Relaxed structures from a DFT study of an O vacancy near the interface of monoclinic HfO2(001) on amorphous SiO2

They can include metastable forms and reference structures, such as a clean host or a free molecule. Learned potentials proposed many of the starting structures, and made any amorphous part.

A reaction's end (HHf50O177Si39, net moment 1 μB), relaxed in r2SCAN:
267
Lattice="11.4649 0 0 0.1224 11.5557 0 0 0 26.6217" pbc="T T T"
O 10.468 1.817 0.114
O 0.47 4.074 0.067
O 2.861 8.638 0.092
O 7.899 8.812 0.087
O 3.423 11.323 0.083
O 1.145 6.729 0.195
O 6.163 4.162 0.31
O 2.759 2.3 0.512
O 9.574 5.322 0.467
O 0.567 9.305 0.513
O 7.435 0.234 0.633
Hf 5.658 11.398 0.691
O 5.431 7.004 0.756
Hf 3.521 6.775 0.956
Hf 9.97 9.008 0.962
Hf 0.759 2.229 1.226
Hf 7.763 4.479 1.26
Hf 9.106 0.772 1.409
Hf 4.725 3.192 1.388
Hf 2.392 10.096 1.549
Hf 0.105 5.584 1.574
O 3.603 4.891 1.75
Hf 6.803 7.977 1.672
O 1.176 0.31 1.773
O 8.301 2.672 1.82
O 5.84 9.717 1.886
O 10.602 7.345 1.987
O 5.464 1.443 2.366
O 10.12 10.679 2.399
O 0.9 3.771 2.546
O 7.732 6.16 2.47
O 3.279 8.35 2.568
O 10.804 1.741 2.747
O 8.596 8.665 2.715
O 6.284 4.011 2.833
O 1.661 6.27 2.804
O 3.852 10.966 2.769
O 3.538 2.851 3.232
O 10.296 5.103 3.209
O 8.133 0.55 3.294
O 1.241 9.735 3.274
O 5.877 7.576 3.498
Hf 0.207 -0.001 3.658
Hf 7.138 2.288 3.696
Hf 2.611 4.616 3.693
Hf 9.479 6.969 3.708
Hf 4.831 9.348 3.748
Hf 3.969 1.051 4.03
Hf 1.767 7.928 4.128
Hf 8.663 10.293 4.099
Hf 10.854 3.35 4.157
Hf 6.311 5.684 4.177
O 1.933 0.784 4.409
O 8.851 3.034 4.509
O 4.314 5.388 4.474
O 6.649 10.028 4.457
O 11.219 7.556 4.552
O 5.862 1.309 5.04
O 10.547 10.546 5.048
O 1.309 3.632 5.103
O 8.219 5.925 5.118
O 3.646 8.244 5.16
O 11.149 1.467 5.343
O 4.369 10.723 5.347
O 6.599 3.776 5.394
O 2.057 6.077 5.407
O 8.945 8.384 5.37
O 3.596 2.041 5.911
O 1.362 8.968 5.92
O 8.28 11.292 5.933
O 10.498 4.384 5.957
O 5.955 6.587 6.059
Hf 1.592 1.734 6.291
Hf 10.85 8.618 6.341
Hf 6.279 10.959 6.3
Hf 8.48 4.051 6.351
Hf 3.924 6.355 6.376
Hf 9.907 0.411 6.715
Hf 5.32 2.743 6.723
Hf 3.109 9.65 6.745
Hf 0.777 5.059 6.788
Hf 7.702 7.342 6.791
O 2.146 11.445 7.046
O 8.976 2.233 7.132
O 4.369 4.528 7.138
O 6.718 9.12 7.101
O 11.316 6.851 7.225
O 10.889 10.272 7.647
O 6.218 1.045 7.662
O 1.664 3.348 7.72
O 8.584 5.65 7.771
O 4.012 7.954 7.77
O 4.786 10.52 7.937
O 0.108 1.287 7.958
O 7.026 3.625 8.001
O 2.45 5.919 8.033
O 9.357 8.192 8.032
O 8.834 0.08 8.527
O 2.014 9.3 8.507
O 4.293 2.431 8.558
O 11.168 4.705 8.626
O 6.679 7.034 8.689
Hf 7.923 1.872 8.911
Hf 5.679 8.809 8.947
Hf 1.104 11.116 8.889
Hf 3.335 4.212 8.975
Hf 10.243 6.515 9.069
Hf 4.715 0.593 9.299
Hf 0.178 2.89 9.383
Hf 7.122 5.205 9.438
Hf 9.394 9.829 9.362
Hf 2.51 7.556 9.453
O 2.72 0.251 9.689
O 7.405 9.534 9.733
O 9.652 2.438 9.87
O 5.114 4.896 9.856
O 0.541 7.114 9.906
O 11.274 10.129 10.208
O 6.606 0.839 10.258
O 2.051 3.168 10.321
O 8.986 5.377 10.4
O 4.447 7.733 10.396
O 7.349 3.293 10.544
O 5.15 10.232 10.517
O 0.48 0.995 10.563
O 2.847 5.603 10.619
O 9.7 7.923 10.729
O 4.339 1.598 11.104
O 2.129 8.856 11.101
O 8.985 10.955 11.144
O 11.275 3.863 11.262
O 6.74 6.123 11.531
Hf 2.334 1.216 11.562
Hf 9.236 3.626 11.595
Hf 4.735 5.926 11.62
Hf 7.075 10.462 11.611
Hf 0.134 8.261 11.7
Hf 6.151 2.197 11.806
Hf 10.77 11.537 11.843
Hf 3.866 9.476 11.908
Hf 1.591 4.584 12.024
Hf 8.439 7.039 12.393
O 7.541 8.763 12.39
O 3.036 11.145 12.383
O 5.037 3.858 12.476
O 1.488 6.877 12.537
O 11.022 9.836 12.716
O 9.662 1.657 12.8
O 7.23 0.672 12.883
O 2.582 2.9 12.896
O 4.018 7.733 13.019
O 7.633 3.076 13.061
O 9.385 4.941 13.091
O 5.469 10.525 13.085
O 0.719 0.661 13.164
O 3.313 5.403 13.246
O 10.524 7.075 13.155
Si 4.046 3.144 13.581
O 0.517 4.781 13.644
Si 2.725 6.888 13.576
O 4.796 1.618 13.675
Si 8.273 1.705 13.654
Si 10.631 5.589 13.921
Si 5.051 0.045 14.263
O 1.606 9.803 14.274
O 8.163 6.943 14.385
Si 0.86 11.283 14.477
O 4.057 3.7 15.061
O 2.266 7.367 15.055
O 3.963 11.01 15.118
O 10.812 11.046 15.062
O 8.233 1.663 15.277
O 6.189 0.196 15.387
O 10.473 5.401 15.52
Si 1.592 8.764 15.537
O 8.95 9.18 15.557
O 1.558 0.38 15.735
Si 8.319 7.685 15.793
O 11.506 8.645 15.964
Si 10.355 9.81 16.018
Si 6.932 1.334 16.242
Si 2.919 11.06 16.334
O 6.012 2.657 16.471
Si 4.646 3.533 16.548
O 6.862 7.775 16.464
O 2.449 9.536 16.686
O 9.237 7.002 16.983
O 4.912 5.008 17.129
Si 10.411 5.891 17.051
O 3.461 2.833 17.384
O 0.401 6.465 17.517
O 10.25 10.372 17.514
O 3.395 0.212 17.643
O 4.611 7.663 17.63
O 7.265 0.736 17.703
Si 6.118 8.293 17.783
O 6.335 9.885 17.828
O 10.094 4.726 18.172
Si 4.387 6.127 18.194
Si 3.051 1.628 18.361
O 2.813 5.889 18.484
O 1.482 1.667 18.713
Si 7.035 11.048 18.708
Si 1.31 6.342 18.854
Si 10.054 10.591 19.089
O 6.667 7.707 19.213
O 8.455 10.643 19.394
O 10.694 0.394 19.504
O 1.367 7.756 19.613
O 3.991 1.756 19.658
Si 10.692 4.415 19.672
O 0.613 5.245 19.817
O 5.919 11.363 19.834
Si 0.358 1.484 19.873
Si 5.962 6.388 19.886
O 10.753 9.38 19.912
O 11.018 2.871 19.985
O 7.152 5.332 20.211
O 1.802 10.169 20.45
Si 0.738 8.936 20.488
Si 4.813 0.786 20.654
O 9.654 4.886 20.817
O 1.155 1.032 21.235
O 5.216 6.713 21.312
Si 8.182 5.032 21.431
O 3.661 0.022 21.538
O 5.851 1.688 21.485
H 2.316 3.597 21.489
Si 2.179 11.268 21.594
O 5.114 4.126 21.977
O 0.568 8.486 22.04
O 7.676 3.632 22.129
Si 6.202 2.983 22.36
Si 4.924 5.655 22.497
O 8.166 6.274 22.502
O 1.709 10.622 23.029
O 3.461 5.786 23.111
Si 0.742 9.337 23.404
O 5.945 5.867 23.735
O 6.042 2.446 23.889
Si 7.34 6.641 23.867
O 10.761 9.803 23.936
O 7.044 8.189 24.207
O 10.101 0.685 24.328
O 11.159 2.985 24.429
O 1.712 4.571 24.413
O 8.257 10.396 24.491
O 3.512 1.439 24.59
Si 3.199 5.142 24.583
O 1.326 8.408 24.591
O 10.737 5.528 24.737
Si 9.785 10.746 24.794
Si 4.803 2.42 24.906
O 4.172 3.895 24.958
Si 0.298 4.342 25.073
O 8.155 6.039 25.133
Si 11.054 1.602 25.209
Si 7.234 9.405 25.278
O 1.101 1.079 25.661
O 3.417 6.214 25.712
Si 9.655 6.231 25.71
O 5.913 10.205 25.714
Si 2.735 1.097 25.975
O 10.112 7.736 25.977
Si 1.361 8.214 26.189
O 5.212 1.822 26.376
O 9.95 10.749 26.414

A reaction's end (HHf50O177Si39, net moment 1 μB), relaxed in r2SCAN:
267
Lattice="11.4649 0 0 0.1224 11.5557 0 0 0 26.6217" pbc="T T T"
O 0.565 4.092 0.045
O 10.515 1.849 0.099
O 2.906 8.658 0.081
O 7.958 8.841 0.102
O 3.475 11.332 0.087
O 1.221 6.731 0.212
O 6.16 4.175 0.299
O 2.799 2.308 0.502
O 9.649 5.294 0.519
O 0.605 9.308 0.514
O 7.474 0.265 0.606
O 5.495 7.021 0.731
Hf 5.702 11.412 0.665
Hf 3.584 6.787 0.909
Hf 10.011 9.019 0.971
Hf 0.799 2.24 1.221
Hf 7.768 4.5 1.242
Hf 9.142 0.796 1.399
Hf 4.735 3.2 1.378
Hf 2.426 10.105 1.55
Hf 0.147 5.588 1.58
O 3.621 4.917 1.737
Hf 6.84 8.004 1.677
O 1.21 0.322 1.774
O 8.321 2.695 1.805
O 5.864 9.743 1.879
O 10.643 7.356 1.996
O 5.48 1.453 2.35
O 10.145 10.697 2.397
O 0.923 3.778 2.541
O 7.76 6.175 2.461
O 3.302 8.352 2.556
O 10.828 1.753 2.74
O 8.63 8.678 2.719
O 6.306 4.029 2.822
O 1.667 6.273 2.837
O 3.863 10.972 2.785
O 3.554 2.865 3.223
O 10.335 5.121 3.228
O 8.151 0.566 3.276
O 1.262 9.745 3.27
O 5.899 7.59 3.488
Hf 0.227 0.01 3.655
Hf 7.155 2.302 3.684
Hf 2.629 4.632 3.697
Hf 9.507 6.978 3.71
Hf 4.846 9.36 3.747
Hf 3.983 1.066 4.026
Hf 1.783 7.94 4.126
Hf 8.679 10.312 4.097
Hf 10.87 3.362 4.156
Hf 6.329 5.698 4.172
O 1.947 0.8 4.41
O 8.864 3.044 4.507
O 4.331 5.404 4.471
O 6.665 10.042 4.453
O 11.235 7.573 4.562
O 5.875 1.327 5.029
O 10.56 10.563 5.046
O 1.321 3.649 5.102
O 8.233 5.939 5.117
O 3.658 8.261 5.154
O 11.162 1.48 5.346
O 6.61 3.793 5.388
O 2.074 6.09 5.419
O 8.957 8.4 5.372
O 4.384 10.737 5.35
O 3.605 2.056 5.906
O 1.373 8.983 5.921
O 8.29 11.315 5.925
O 10.507 4.391 5.963
O 5.967 6.603 6.052
Hf 1.602 1.749 6.293
Hf 10.859 8.634 6.344
Hf 6.289 10.974 6.298
Hf 8.488 4.065 6.351
Hf 3.936 6.369 6.378
Hf 9.913 0.429 6.717
Hf 5.327 2.761 6.719
Hf 3.114 9.667 6.743
Hf 0.782 5.075 6.79
Hf 7.71 7.36 6.789
O 2.147 11.461 7.048
O 8.982 2.25 7.139
O 4.367 4.542 7.135
O 6.721 9.137 7.098
O 11.319 6.865 7.231
O 10.889 10.289 7.648
O 6.218 1.06 7.658
O 1.662 3.363 7.72
O 8.585 5.663 7.774
O 4.01 7.97 7.762
O 4.787 10.535 7.938
O 0.107 1.302 7.968
O 7.025 3.636 7.999
O 2.45 5.933 8.039
O 9.356 8.209 8.034
O 8.829 0.095 8.524
O 2.015 9.317 8.511
O 4.288 2.444 8.552
O 11.165 4.719 8.634
O 6.677 7.05 8.683
Hf 7.918 1.886 8.914
Hf 5.673 8.823 8.944
Hf 1.099 11.13 8.894
Hf 3.322 4.222 8.976
Hf 10.237 6.529 9.071
Hf 4.705 0.61 9.294
Hf 0.166 2.905 9.39
Hf 7.112 5.22 9.436
Hf 9.385 9.847 9.364
Hf 2.497 7.57 9.451
O 2.709 0.275 9.688
O 7.393 9.556 9.73
O 5.1 4.91 9.841
O 9.642 2.449 9.885
O 0.53 7.126 9.913
O 11.263 10.151 10.211
O 6.591 0.857 10.259
O 2.034 3.186 10.326
O 8.975 5.399 10.419
O 4.431 7.749 10.382
O 7.337 3.309 10.547
O 5.135 10.245 10.52
O 0.471 1.014 10.582
O 2.83 5.612 10.627
O 9.693 7.94 10.723
O 4.321 1.615 11.099
O 2.111 8.857 11.11
O 8.967 10.978 11.144
O 11.255 3.875 11.277
O 6.719 6.134 11.493
Hf 2.325 1.235 11.567
Hf 9.217 3.639 11.613
Hf 4.714 5.934 11.607
Hf 7.058 10.481 11.612
Hf 0.112 8.268 11.71
Hf 6.13 2.214 11.807
Hf 10.628 0.003 11.85
Hf 3.849 9.488 11.905
Hf 1.556 4.601 12.042
Hf 8.405 7.037 12.362
O 7.531 8.778 12.373
O 2.997 11.151 12.37
O 5.017 3.881 12.463
O 1.46 6.873 12.544
O 10.99 9.844 12.709
O 9.628 1.673 12.821
O 7.2 0.687 12.895
O 2.556 2.918 12.907
O 4.008 7.721 12.986
O 7.599 3.094 13.069
O 9.372 4.938 13.119
O 5.439 10.55 13.092
O 0.657 0.641 13.216
O 3.296 5.394 13.243
O 10.47 7.092 13.186
Si 4.024 3.188 13.582
Si 2.719 6.883 13.56
O 4.767 1.653 13.661
Si 8.235 1.724 13.671
O 0.489 4.806 13.679
Si 10.6 5.609 13.962
Si 5.002 0.082 14.256
O 7.955 6.884 14.309
O 1.575 9.778 14.263
Si 0.775 11.226 14.502
O 2.302 7.356 15.041
O 4.069 3.731 15.068
O 10.729 10.924 15.08
O 3.88 11.065 15.074
O 8.172 1.689 15.295
O 6.106 0.251 15.412
Si 1.598 8.732 15.519
O 10.433 5.459 15.571
O 8.92 8.964 15.61
Si 8.059 7.572 15.744
O 1.452 0.311 15.786
O 11.517 8.55 15.923
Si 10.315 9.653 16.018
Si 6.875 1.37 16.272
O 6.578 7.851 16.326
Si 2.874 11.046 16.323
O 5.985 2.715 16.545
Si 4.592 3.566 16.58
O 2.459 9.502 16.666
O 8.713 6.67 16.95
Si 10.069 5.817 17.108
O 4.724 5.051 17.197
O 3.411 2.803 17.366
O 10.224 10.19 17.524
O 3.399 0.18 17.621
O 7.221 0.717 17.708
O 2.329 6.188 17.729
O 11.228 6.738 17.764
Si 6.032 8.266 17.782
O 4.525 7.644 17.875
O 6.264 9.859 17.856
Si 3.915 6.144 18.109
O 9.95 4.579 18.197
Si 3.054 1.588 18.351
O 1.49 1.59 18.706
Si 1.042 6.417 18.685
Si 7.01 11.015 18.707
O 6.805 7.676 19.1
Si 10.036 10.495 19.083
O 10.702 0.299 19.44
O 8.437 10.595 19.372
H 3.877 5.73 19.52
O 4.011 1.736 19.636
Si 10.725 4.311 19.635
O 0.681 5.095 19.557
O 1.324 7.657 19.669
Si 0.354 1.386 19.842
O 11.008 2.764 19.949
Si 6.285 6.341 19.875
O 5.929 11.339 19.861
O 10.733 9.322 19.963
O 7.541 5.424 20.28
Si 0.725 8.875 20.52
O 1.814 10.089 20.46
Si 4.826 0.78 20.655
O 9.904 4.815 20.947
O 1.138 0.954 21.215
O 5.456 6.707 21.257
O 3.664 0.012 21.524
O 5.872 1.685 21.482
Si 8.427 4.985 21.556
Si 2.191 11.214 21.582
O 5.249 4.146 21.91
O 7.79 3.583 22.141
O 0.564 8.447 22.078
Si 6.286 2.975 22.34
Si 5.063 5.67 22.438
O 8.384 6.183 22.674
O 3.587 5.814 23.031
O 1.746 10.584 23.031
Si 0.767 9.316 23.422
O 6.045 5.855 23.713
O 6.082 2.466 23.875
Si 7.439 6.603 23.943
O 10.802 9.812 23.966
O 7.155 8.164 24.232
O 10.149 0.708 24.328
O 1.742 4.716 24.346
O 11.291 2.986 24.407
Si 3.264 5.198 24.508
O 8.302 10.416 24.494
O 3.546 1.443 24.577
O 1.354 8.384 24.601
O 10.731 5.496 24.753
Si 9.829 10.772 24.804
Si 4.831 2.439 24.879
O 4.178 3.906 24.889
Si 0.372 4.368 25.056
Si 11.12 1.617 25.2
O 8.155 6.011 25.279
Si 7.297 9.408 25.282
O 1.148 1.059 25.667
O 3.506 6.253 25.654
O 5.963 10.193 25.703
Si 9.695 6.205 25.766
Si 2.782 1.099 25.97
O 10.153 7.713 26.003
Si 1.405 8.216 26.199
O 5.237 1.843 26.353
O 9.995 10.772 26.423

A reaction's end (HHf50O177Si39, net moment 1 μB), relaxed in HSE06:
267
Lattice="11.4649 0 0 0.1224 11.5557 0 0 0 26.6217" pbc="T T T"
O 10.48 1.811 0.12
O 0.469 4.075 0.074
O 2.863 8.641 0.097
O 7.907 8.809 0.081
O 3.436 11.328 0.094
O 1.16 6.733 0.208
O 6.17 4.152 0.323
O 2.768 2.303 0.52
O 9.564 5.321 0.463
O 0.573 9.302 0.516
O 7.445 0.242 0.631
Hf 5.677 11.4 0.679
O 5.432 7.011 0.764
Hf 3.524 6.779 0.958
Hf 9.978 9.006 0.959
Hf 0.769 2.229 1.231
Hf 7.764 4.477 1.272
Hf 9.111 0.777 1.417
Hf 4.728 3.193 1.398
Hf 0.104 5.588 1.579
Hf 2.395 10.098 1.556
Hf 6.804 7.985 1.672
O 1.185 0.312 1.784
O 8.307 2.672 1.832
O 3.611 4.898 1.764
O 5.841 9.725 1.886
O 10.603 7.343 1.994
O 5.463 1.446 2.37
O 10.119 10.682 2.401
O 7.729 6.165 2.474
O 0.897 3.776 2.55
O 3.274 8.353 2.572
O 10.816 1.74 2.749
O 8.601 8.665 2.712
O 6.293 4.01 2.841
O 1.66 6.266 2.811
O 3.848 10.96 2.786
O 3.537 2.851 3.231
O 10.296 5.104 3.206
O 8.137 0.551 3.294
O 1.242 9.736 3.273
O 5.878 7.579 3.493
Hf 7.142 2.285 3.699
Hf 2.613 4.616 3.693
Hf 9.48 6.968 3.707
Hf 4.832 9.347 3.749
Hf 0.333 11.553 3.659
Hf 3.967 1.051 4.035
Hf 1.763 7.928 4.131
Hf 8.662 10.293 4.102
Hf 10.854 3.351 4.16
Hf 6.309 5.688 4.181
O 1.934 0.786 4.417
O 8.854 3.034 4.515
O 4.315 5.388 4.482
O 6.651 10.028 4.462
O 11.218 7.558 4.558
O 5.859 1.313 5.043
O 10.543 10.552 5.05
O 1.305 3.636 5.106
O 8.213 5.931 5.12
O 3.64 8.249 5.161
O 11.154 1.467 5.343
O 6.606 3.776 5.395
O 2.063 6.077 5.407
O 8.95 8.384 5.369
O 4.378 10.72 5.351
O 3.597 2.045 5.908
O 1.363 8.97 5.918
O 8.282 11.296 5.929
O 10.499 4.389 5.952
O 5.955 6.594 6.053
Hf 1.596 1.738 6.289
Hf 8.483 4.055 6.349
Hf 10.853 8.622 6.34
Hf 6.283 10.963 6.298
Hf 3.927 6.359 6.374
Hf 9.906 0.416 6.717
Hf 5.32 2.75 6.724
Hf 3.108 9.656 6.747
Hf 0.776 5.064 6.789
Hf 7.701 7.349 6.793
O 2.146 11.448 7.049
O 8.976 2.236 7.136
O 4.371 4.534 7.142
O 6.721 9.126 7.106
O 11.316 6.854 7.228
O 10.885 10.277 7.648
O 6.214 1.05 7.664
O 1.66 3.354 7.721
O 8.577 5.657 7.768
O 4.006 7.96 7.769
O 4.791 10.521 7.936
O 0.112 1.288 7.956
O 7.031 3.625 7.998
O 2.455 5.92 8.03
O 9.36 8.194 8.031
O 8.832 0.081 8.523
O 2.016 9.305 8.506
O 4.292 2.434 8.552
O 11.167 4.707 8.617
O 6.677 7.038 8.681
Hf 7.92 1.872 8.907
Hf 5.68 8.81 8.943
Hf 1.104 11.118 8.884
Hf 3.336 4.213 8.971
Hf 10.243 6.513 9.065
Hf 4.712 0.597 9.298
Hf 0.174 2.893 9.382
Hf 7.119 5.208 9.434
Hf 9.389 9.832 9.363
Hf 2.505 7.558 9.451
O 2.718 0.261 9.686
O 7.402 9.537 9.737
O 9.651 2.438 9.869
O 5.113 4.9 9.858
O 0.539 7.115 9.91
O 11.268 10.139 10.205
O 6.599 0.848 10.259
O 2.044 3.179 10.321
O 8.981 5.373 10.386
O 4.441 7.741 10.391
O 7.351 3.294 10.536
O 5.151 10.233 10.516
O 0.484 0.999 10.562
O 2.85 5.606 10.616
O 9.704 7.919 10.73
O 4.336 1.61 11.093
O 2.127 8.847 11.098
O 8.985 10.953 11.142
O 11.272 3.869 11.249
O 6.739 6.132 11.521
Hf 2.339 1.222 11.555
Hf 9.235 3.629 11.583
Hf 4.734 5.934 11.613
Hf 7.076 10.465 11.61
Hf 0.132 8.259 11.7
Hf 6.145 2.207 11.804
Hf 10.771 11.537 11.84
Hf 3.862 9.478 11.903
Hf 1.586 4.59 12.019
Hf 8.432 7.046 12.402
O 7.534 8.768 12.394
O 3.027 11.145 12.365
O 5.038 3.87 12.477
O 1.485 6.872 12.54
O 11.032 9.839 12.711
O 9.654 1.653 12.797
O 7.221 0.682 12.879
O 2.582 2.908 12.889
O 7.638 3.078 13.046
O 4.014 7.725 13.003
O 9.373 4.955 13.073
O 5.461 10.537 13.081
O 0.708 0.653 13.17
O 3.309 5.4 13.243
O 10.518 7.077 13.16
Si 8.268 1.71 13.647
Si 4.042 3.162 13.576
O 0.501 4.779 13.629
Si 2.726 6.885 13.571
O 4.797 1.635 13.656
Si 10.619 5.586 13.911
Si 5.048 0.066 14.249
O 1.607 9.802 14.275
O 8.154 6.938 14.39
Si 0.844 11.27 14.476
O 2.282 7.374 15.047
O 4.056 3.695 15.063
O 10.805 11.021 15.072
O 3.951 11.058 15.103
O 8.223 1.675 15.269
O 6.179 0.218 15.378
O 10.462 5.373 15.506
Si 1.612 8.768 15.537
O 8.974 9.143 15.576
O 1.534 0.371 15.736
Si 8.322 7.66 15.804
O 11.536 8.642 15.987
Si 10.369 9.787 16.036
Si 6.927 1.347 16.237
Si 2.912 11.075 16.32
O 6.014 2.671 16.477
O 6.871 7.773 16.48
Si 4.646 3.541 16.55
O 2.481 9.542 16.67
Si 10.406 5.847 17.041
O 9.231 6.955 16.983
O 4.897 5.017 17.127
O 3.468 2.841 17.393
O 0.394 6.42 17.505
O 10.253 10.341 17.53
O 3.377 0.226 17.633
O 4.615 7.666 17.63
O 7.258 0.737 17.692
Si 6.121 8.291 17.793
O 6.34 9.88 17.841
O 10.094 4.68 18.158
Si 4.378 6.135 18.193
Si 3.045 1.636 18.36
O 2.807 5.905 18.495
O 1.478 1.687 18.714
Si 7.037 11.055 18.706
Si 1.291 6.324 18.849
Si 10.051 10.591 19.098
O 6.658 7.702 19.222
O 8.455 10.662 19.394
O 10.698 0.395 19.483
O 1.31 7.737 19.605
O 3.98 1.747 19.659
Si 10.684 4.391 19.665
O 0.603 5.221 19.807
O 5.925 11.376 19.829
Si 0.359 1.476 19.87
Si 5.95 6.385 19.886
O 10.736 9.393 19.947
O 11.014 2.856 20.004
O 7.133 5.324 20.207
Si 0.719 8.92 20.498
O 1.803 10.132 20.451
Si 4.806 0.78 20.652
O 9.636 4.874 20.794
O 1.156 0.999 21.219
O 5.202 6.708 21.308
Si 8.171 5.021 21.417
O 3.659 -0.001 21.523
O 5.828 1.687 21.494
H 2.247 3.605 21.589
Si 2.181 11.239 21.582
O 5.116 4.129 21.989
O 0.562 8.467 22.05
O 7.669 3.623 22.117
Si 6.196 2.979 22.361
Si 4.925 5.659 22.5
O 8.164 6.265 22.483
O 1.715 10.602 23.02
O 3.465 5.787 23.119
Si 0.746 9.326 23.405
O 5.95 5.888 23.728
Si 7.352 6.649 23.85
O 6.042 2.446 23.89
O 10.77 9.803 23.937
O 7.067 8.196 24.193
O 10.122 0.683 24.336
O 11.176 2.98 24.438
O 1.717 4.578 24.424
O 8.271 10.399 24.487
O 3.517 1.441 24.599
Si 3.204 5.143 24.588
O 1.329 8.409 24.599
O 10.743 5.519 24.744
Si 9.797 10.746 24.794
Si 4.806 2.422 24.908
O 4.175 3.894 24.958
Si 0.305 4.339 25.082
O 8.17 6.045 25.109
Si 11.07 1.6 25.219
Si 7.25 9.406 25.271
O 1.115 1.086 25.679
O 3.423 6.209 25.718
Si 9.658 6.225 25.708
O 5.932 10.203 25.708
Si 2.75 1.101 25.988
O 10.122 7.723 25.988
Si 1.366 8.214 26.195
O 5.209 1.824 26.379
O 9.956 10.742 26.412
